Relaxed point defects in Tl2TiO5 (Pnma)

Each is one defect in a periodic cell, named by the atoms that it adds and removes. Nearby atoms may have rearranged, and its site needn't be the most stable one. Unless it was free, the lattice is the bulk crystal's, which may come from another functional.

One O vacancy (O79Ti16Tl32), relaxed in r2SCAN:
127
Lattice="7.4295 -7.2098 0 14.8591 0 0 14.8591 -14.4197 15.373" pbc="T T T"
O 21.112 -6.362 0.088
O 13.624 -6.28 0.11
O 8.528 -4.506 0.057
O 6.253 -2.65 0.088
O 13.624 -2.732 0.11
O 11.613 -4.506 0.664
O 4.174 -0.867 0.707
O 11.603 -0.935 0.707
O 19.165 -4.506 0.75
Tl 8.23 -6.431 1.154
Ti 11.899 -6.294 1.16
Ti 19.336 -6.329 1.18
Ti 4.477 -2.683 1.18
Ti 11.899 -2.718 1.16
Tl 8.23 -2.581 1.154
Tl 15.615 -6.268 1.268
Tl 15.615 -2.744 1.268
O 17.642 -6.303 2.266
O 10.119 -6.233 2.291
O 10.119 -2.779 2.291
O 17.642 -2.709 2.266
O 15.331 -8.089 2.675
O 22.76 -8.133 2.675
O 20.296 -6.437 2.68
O 12.804 -6.287 2.715
O 15.331 -4.506 2.717
O 12.804 -2.725 2.715
O 5.437 -2.575 2.68
Tl 9.861 -8.112 3.718
Tl 17.29 -8.109 3.718
Tl 17.398 -4.506 3.708
Tl 6.528 -4.506 3.797
Tl 9.817 -4.506 3.779
Tl 13.576 -8.085 3.986
Tl 21.005 -8.137 3.986
Tl 13.594 -4.506 4.008
O 26.624 -11.716 4.919
O 19.06 -11.716 5.018
O 16.606 -9.921 4.998
O 24.04 -9.942 4.986
O 11.583 -8.098 5.005
O 19.012 -8.123 5.005
O 9.176 -6.301 4.998
O 16.61 -6.28 4.986
O 21.373 -9.901 5.429
O 13.944 -6.32 5.429
O 13.958 -9.789 5.471
O 21.388 -6.433 5.471
Tl 11.917 -9.947 6.371
Tl 19.335 -9.911 6.441
Tl 11.905 -6.311 6.441
Tl 19.347 -6.275 6.371
Ti 15.575 -9.897 6.526
Ti 23.078 -9.923 6.522
Ti 8.146 -6.324 6.526
Ti 15.649 -6.299 6.522
O 15.39 -11.716 6.953
O 22.805 -11.716 6.999
O 15.462 -8.086 7.024
O 22.892 -8.136 7.024
O 17.408 -13.516 7.601
O 24.854 -13.483 7.576
O 17.408 -9.916 7.601
O 24.854 -9.949 7.576
O 12.381 -11.716 7.772
O 19.787 -11.716 7.797
O 12.356 -8.13 7.783
O 19.785 -8.092 7.783
O 14.391 -13.52 8.397
O 21.774 -13.52 8.414
O 14.391 -9.912 8.397
O 21.774 -9.912 8.414
Ti 21.521 -15.319 8.842
Ti 28.95 -15.323 8.842
Ti 14.104 -11.716 8.838
Ti 21.528 -11.716 8.843
Tl 17.807 -15.328 8.908
Tl 25.236 -15.313 8.908
Tl 17.807 -11.716 8.932
Tl 25.291 -11.716 8.944
O 15.81 -15.331 9.959
O 23.239 -15.311 9.959
O 15.799 -11.716 9.969
O 23.245 -11.716 9.952
O 20.589 -15.327 10.398
O 28.018 -15.315 10.398
O 18.112 -13.514 10.382
O 25.568 -13.523 10.366
O 13.141 -11.716 10.374
O 20.583 -11.716 10.404
O 10.709 -9.909 10.366
O 18.112 -9.918 10.382
Tl 23.559 -17.119 11.391
Tl 30.994 -17.128 11.366
Tl 16.13 -13.523 11.391
Tl 23.564 -13.514 11.366
Tl 27.287 -17.124 11.632
Tl 19.857 -13.518 11.632
Tl 19.863 -17.126 11.655
Tl 27.292 -13.515 11.655
O 24.176 -18.926 12.738
O 31.717 -18.926 12.66
O 29.244 -17.153 12.681
O 21.816 -17.109 12.69
O 16.833 -15.346 12.663
O 24.263 -15.295 12.663
O 14.387 -13.532 12.69
O 21.814 -13.488 12.681
O 19.524 -18.926 13.105
O 26.882 -18.926 13.123
O 26.923 -15.356 13.11
O 19.494 -15.285 13.11
Tl 21.524 -18.926 14.141
Tl 28.945 -18.926 14.114
Tl 28.947 -15.357 14.09
Tl 21.518 -15.285 14.09
Ti 25.26 -18.926 14.193
Ti 32.68 -18.926 14.186
Ti 17.822 -15.337 14.183
Ti 25.251 -15.305 14.183
O 25.333 -20.734 14.683
O 32.939 -20.716 14.655
O 18.08 -17.135 14.655
O 25.333 -17.117 14.683
O 16.021 -15.429 15.241
O 23.451 -15.213 15.241
O 30.905 -18.926 15.264
